Relaxed structures: Ti2NbSi6

In Ti2NbSi6, one Si atom in 24 (14-fold site) was replaced by As or Bi. All runs used one cell of 36 atoms, in which the atoms and the lattice relaxed.

Ti2NbSi6 (C222), relaxed in HSE06:
{"group": "C222", "cell": {"a": 4.737, "b": 8.177, "c": 6.541}, "sites": [["Nb", "2a", 0, 0, 0], ["Si", "4g", 0, 0.336, 0], ["Si", "8l", 0.2368, 0.4193, 0.3357], ["Ti", "4k", 0.25, 0.25, 0.6673]]}

Ti2NbSi6 (C222), relaxed in HSEsol:
{"group": "C222", "cell": {"a": 4.708, "b": 8.127, "c": 6.509}, "sites": [["Nb", "2a", 0, 0, 0], ["Si", "4g", 0, 0.3359, 0], ["Si", "8l", 0.2374, 0.419, 0.3359], ["Ti", "4k", 0.25, 0.25, 0.6674]]}

As substituting for Si (14-fold site) in Ti2NbSi6 (C222), 1 in 24, relaxed in r2SCAN:
36
Lattice="-4.7541 -0.0003 -6.5742 4.7507 -0.0041 -6.5718 -4.7492 -8.2023 -0.004" pbc="T T T"
Si -3.569 -7.504 -10.938
Si -3.616 -4.763 -10.941
Si -1.133 -3.441 -10.943
Si -1.251 -0.675 -10.939
Si -5.994 -7.545 -8.782
Ti -3.555 -6.148 -8.761
Si -5.878 -4.778 -8.773
Si -1.12 -4.753 -8.788
Si -3.628 -3.437 -8.788
Si 1.134 -3.441 -8.786
Ti -1.182 -2.057 -8.765
Si -3.487 -0.657 -8.787
Si 1.237 -0.663 -8.767
Si -1.254 -7.492 -8.725
Si -7.132 -6.855 -6.584
Si -2.379 -6.856 -6.568
Si -4.751 -5.447 -6.571
Si 0.002 -5.446 -6.575
Nb -7.127 -4.105 -6.58
Nb -2.378 -4.105 -6.578
Si -4.758 -2.771 -6.575
Si 0.006 -2.782 -6.585
Si -2.411 -1.367 -6.632
Si 2.375 -1.351 -6.573
Nb -4.75 -0.01 -6.572
Nb -0.002 -0.008 -6.561
Si -3.442 -7.52 -4.373
Ti -5.943 -6.163 -4.386
Ti -1.189 -6.153 -4.386
Si -3.632 -4.759 -4.368
Si -1.115 -3.513 -4.365
Ti -3.56 -2.043 -4.391
Ti 1.17 -2.043 -4.39
As -1.251 -0.664 -4.354
Ti -3.56 -6.151 -2.191
Ti -1.184 -2.049 -2.198

As substituting for Si (14-fold site) in Ti2NbSi6 (C222), 1 in 24, relaxed in PBEsol:
36
Lattice="-4.7303 -0.0006 -6.5571 4.727 -0.0036 -6.5547 -4.7261 -8.1623 -0.0038" pbc="T T T"
Si -3.555 -7.465 -10.909
Si -3.59 -4.745 -10.912
Si -1.136 -3.419 -10.914
Si -1.237 -0.677 -10.911
Si -5.956 -7.503 -8.76
Si -5.857 -4.759 -8.751
Si -1.124 -4.735 -8.766
Si -3.6 -3.415 -8.765
Si 1.137 -3.419 -8.764
Si -3.481 -0.658 -8.765
Si -1.238 -7.454 -8.707
Ti -3.538 -6.119 -8.738
Ti -1.177 -2.046 -8.743
Si 1.224 -0.666 -8.747
Si -7.096 -6.819 -6.565
Si -2.367 -6.819 -6.551
Si -4.728 -5.426 -6.554
Si 0.002 -5.425 -6.558
Nb -7.092 -4.086 -6.562
Nb -2.367 -4.085 -6.561
Si -4.735 -2.752 -6.558
Si 0.004 -2.762 -6.568
Si -2.396 -1.364 -6.61
Si 2.363 -1.349 -6.556
Nb -4.726 -0.01 -6.554
Nb -0.002 -0.008 -6.545
Si -3.439 -7.478 -4.36
Ti -5.913 -6.134 -4.374
Ti -1.184 -6.123 -4.375
Si -3.605 -4.741 -4.356
Si -1.12 -3.485 -4.353
Ti -3.541 -2.034 -4.38
Ti 1.164 -2.033 -4.379
As -1.238 -0.665 -4.344
Ti -3.543 -6.121 -2.185
Ti -1.178 -2.038 -2.193

As substituting for Si (14-fold site) in Ti2NbSi6 (C222), 1 in 24, relaxed in HSE06:
36
Lattice="-4.7432 -0.001 -6.551 4.7382 -0.0039 -6.5473 -4.7382 -8.1821 -0.0048" pbc="T T T"
Si -3.56 -7.488 -10.9
Si -3.61 -4.751 -10.903
Si -1.134 -3.431 -10.904
Si -1.251 -0.674 -10.9
Si -5.979 -7.527 -8.751
Si -1.118 -4.741 -8.756
Si -3.619 -3.428 -8.756
Si 1.131 -3.432 -8.754
Si -3.481 -0.656 -8.755
Si -1.25 -7.478 -8.698
Ti -3.544 -6.132 -8.731
Si -5.864 -4.767 -8.742
Ti -1.179 -2.051 -8.733
Si 1.236 -0.662 -8.736
Si -7.116 -6.838 -6.56
Si 0.001 -5.438 -6.552
Nb -7.11 -4.098 -6.557
Nb -2.374 -4.097 -6.555
Si -4.748 -2.762 -6.552
Si 0.004 -2.772 -6.56
Si -2.402 -1.367 -6.603
Si -2.374 -6.837 -6.545
Si -4.74 -5.438 -6.549
Si 2.368 -1.352 -6.548
Nb -4.739 -0.013 -6.548
Nb -0.003 -0.01 -6.536
Si -3.44 -7.501 -4.357
Ti -5.932 -6.148 -4.371
Ti -1.191 -6.137 -4.371
Si -3.625 -4.747 -4.353
Si -1.116 -3.5 -4.351
Ti -3.553 -2.037 -4.376
Ti 1.162 -2.035 -4.374
As -1.25 -0.662 -4.341
Ti -3.549 -6.135 -2.183
Ti -1.179 -2.043 -2.191

As substituting for Si (14-fold site) in Ti2NbSi6 (C222), 1 in 24, relaxed in HSEsol:
36
Lattice="-4.7138 -0.0012 -6.5184 4.7087 -0.0039 -6.5146 -4.709 -8.1327 -0.005" pbc="T T T"
Si -3.539 -7.441 -10.844
Si -3.585 -4.725 -10.847
Si -1.13 -3.408 -10.849
Si -1.24 -0.673 -10.845
Si -5.94 -7.479 -8.709
Si -1.239 -7.432 -8.657
Ti -3.522 -6.096 -8.687
Si -5.831 -4.74 -8.7
Si -1.114 -4.715 -8.714
Si -3.594 -3.405 -8.714
Si 1.127 -3.409 -8.711
Ti -1.172 -2.039 -8.689
Si -3.463 -0.654 -8.713
Si 1.225 -0.66 -8.693
Si -2.386 -1.36 -6.569
Si -7.072 -6.796 -6.527
Si -2.359 -6.795 -6.513
Si -4.711 -5.407 -6.516
Si 0 -5.406 -6.519
Nb -7.066 -4.074 -6.524
Nb -2.359 -4.072 -6.523
Si 0.003 -2.754 -6.528
Si -4.718 -2.744 -6.52
Si 2.353 -1.346 -6.515
Nb -4.709 -0.013 -6.516
Nb -0.003 -0.011 -6.503
Ti -5.895 -6.112 -4.35
Ti -3.53 -2.025 -4.355
Ti 1.154 -2.022 -4.353
Si -3.423 -7.453 -4.334
Ti -1.184 -6.099 -4.35
Si -3.599 -4.721 -4.331
Si -1.113 -3.475 -4.328
As -1.24 -0.66 -4.318
Ti -3.527 -6.098 -2.172
Ti -1.172 -2.03 -2.181

Bi substituting for Si (14-fold site) in Ti2NbSi6 (C222), 1 in 24, relaxed in r2SCAN:
36
Lattice="-4.7837 0.0077 -6.6163 4.7946 -0.0007 -6.6242 -4.782 -8.2592 0.0084" pbc="T T T"
Si -3.65 -7.505 -11.009
Si -3.626 -4.792 -11.006
Si -1.124 -3.464 -11.016
Si -1.243 -0.665 -11.027
Si -6.046 -7.586 -8.851
Si 1.272 -0.669 -8.858
Si -3.518 -0.648 -8.869
Ti -3.583 -6.188 -8.804
Si -5.914 -4.824 -8.81
Si -1.112 -4.759 -8.832
Si -3.649 -3.467 -8.831
Si 1.145 -3.47 -8.844
Ti -1.179 -2.059 -8.84
Si -1.249 -7.436 -8.707
Si -2.482 -1.403 -6.753
Nb -4.737 -8.227 -6.7
Si -7.169 -6.897 -6.622
Si -2.389 -6.885 -6.597
Si -4.774 -5.473 -6.603
Si 0.015 -5.473 -6.615
Nb -2.381 -4.129 -6.609
Si -4.787 -2.801 -6.597
Si 0.02 -2.782 -6.631
Si 2.397 -1.342 -6.617
Nb -4.777 -0.001 -6.619
Si -3.426 -7.561 -4.42
Ti -1.191 -6.191 -4.414
Ti -5.985 -6.135 -4.4
Si -3.648 -4.792 -4.387
Si -1.096 -3.581 -4.367
Ti -3.643 -2.085 -4.423
Ti 1.265 -2.105 -4.42
Bi -1.223 -0.686 -4.385
Ti -3.588 -6.196 -2.199
Ti -1.196 -2.125 -2.119
Nb -2.391 -4.129 0.004

Bi substituting for Si (14-fold site) in Ti2NbSi6 (C222), 1 in 24, relaxed in PBEsol:
36
Lattice="-4.7581 0.0073 -6.5984 4.769 0.0004 -6.6063 -4.7576 -8.2183 0.0088" pbc="T T T"
Si -3.635 -7.464 -10.977
Si -3.597 -4.771 -10.975
Si -1.127 -3.44 -10.986
Si -1.229 -0.67 -10.997
Si -6.005 -7.545 -8.828
Ti -3.564 -6.157 -8.78
Si -5.893 -4.805 -8.786
Si -1.116 -4.736 -8.809
Si -3.62 -3.442 -8.807
Si 1.15 -3.445 -8.82
Ti -1.172 -2.049 -8.816
Si 1.255 -0.671 -8.837
Si -3.512 -0.649 -8.846
Si -1.233 -7.397 -8.687
Nb -4.713 -8.187 -6.679
Si -2.464 -1.398 -6.732
Si -7.132 -6.86 -6.602
Si -2.377 -6.846 -6.58
Si -4.75 -5.452 -6.585
Si 0.015 -5.451 -6.596
Nb -2.369 -4.108 -6.591
Nb 2.389 -4.109 -6.602
Si -4.764 -2.782 -6.579
Si 0.017 -2.761 -6.611
Si 2.384 -1.341 -6.6
Nb -4.751 -0.002 -6.6
Si -3.419 -7.515 -4.407
Ti -1.186 -6.161 -4.402
Ti -5.953 -6.106 -4.386
Si -3.62 -4.773 -4.374
Si -1.103 -3.558 -4.354
Ti -3.621 -2.076 -4.412
Ti 1.256 -2.093 -4.408
Bi -1.214 -0.684 -4.372
Ti -3.569 -6.165 -2.192
Ti -1.19 -2.114 -2.115

Bi substituting for Si (14-fold site) in Ti2NbSi6 (C222), 1 in 24, relaxed in HSE06:
36
Lattice="-4.7705 0.0061 -6.5928 4.7806 -0.0001 -6.6002 -4.7701 -8.2378 0.0074" pbc="T T T"
Si -3.637 -7.489 -10.97
Si -3.617 -4.779 -10.968
Si -1.124 -3.454 -10.977
Si -1.242 -0.665 -10.988
Si -6.03 -7.568 -8.819
Ti -3.574 -6.175 -8.774
Si -5.9 -4.812 -8.779
Si -1.11 -4.745 -8.801
Si -3.641 -3.458 -8.799
Si 1.142 -3.462 -8.811
Ti -1.177 -2.054 -8.809
Si 1.268 -0.669 -8.826
Si -3.512 -0.648 -8.837
Si -1.247 -7.424 -8.681
Nb -4.725 -8.207 -6.675
Si -2.47 -1.4 -6.725
Si -7.151 -6.878 -6.598
Si -2.384 -6.864 -6.575
Si -4.762 -5.463 -6.58
Si 0.014 -5.462 -6.591
Nb -2.376 -4.118 -6.585
Nb 2.395 -4.117 -6.596
Si -4.776 -2.791 -6.573
Si 0.017 -2.77 -6.605
Si 2.39 -1.343 -6.593
Nb -4.763 -0.003 -6.595
Si -3.422 -7.541 -4.405
Ti -1.19 -6.175 -4.399
Ti -5.969 -6.12 -4.385
Si -3.638 -4.781 -4.372
Si -1.098 -3.567 -4.353
Ti -3.631 -2.081 -4.408
Ti 1.26 -2.099 -4.404
Bi -1.22 -0.683 -4.371
Ti -3.579 -6.181 -2.192
Ti -1.194 -2.12 -2.112

Bi substituting for Si (14-fold site) in Ti2NbSi6 (C222), 1 in 24, relaxed in HSEsol:
36
Lattice="-4.7402 0.0061 -6.5604 4.7499 -0.0001 -6.5674 -4.7398 -8.1868 0.0073" pbc="T T T"
Si -3.615 -7.441 -10.915
Si -3.591 -4.751 -10.912
Si -1.119 -3.431 -10.922
Si -1.231 -0.665 -10.933
Si -5.989 -7.519 -8.777
Si -1.106 -4.717 -8.759
Si -3.615 -3.433 -8.757
Si 1.138 -3.437 -8.769
Ti -1.17 -2.042 -8.765
Si 1.255 -0.668 -8.784
Si -3.493 -0.646 -8.794
Ti -3.55 -6.136 -8.73
Si -5.865 -4.784 -8.737
Si -1.235 -7.377 -8.64
Si -2.451 -1.391 -6.691
Nb -4.697 -8.157 -6.64
Si -7.106 -6.834 -6.565
Si 0.014 -5.43 -6.558
Nb -2.361 -4.093 -6.553
Nb 2.38 -4.092 -6.563
Si 0.016 -2.752 -6.573
Si 2.374 -1.336 -6.56
Nb -4.733 -0.004 -6.563
Si -2.368 -6.821 -6.543
Si -4.732 -5.431 -6.547
Si -4.745 -2.772 -6.541
Si -3.405 -7.49 -4.382
Ti -5.931 -6.085 -4.363
Ti -1.183 -6.136 -4.378
Ti -3.606 -2.068 -4.387
Ti 1.249 -2.085 -4.383
Si -3.612 -4.753 -4.349
Si -1.095 -3.543 -4.331
Bi -1.212 -0.681 -4.348
Ti -3.556 -6.142 -2.18
Ti -1.186 -2.105 -2.103
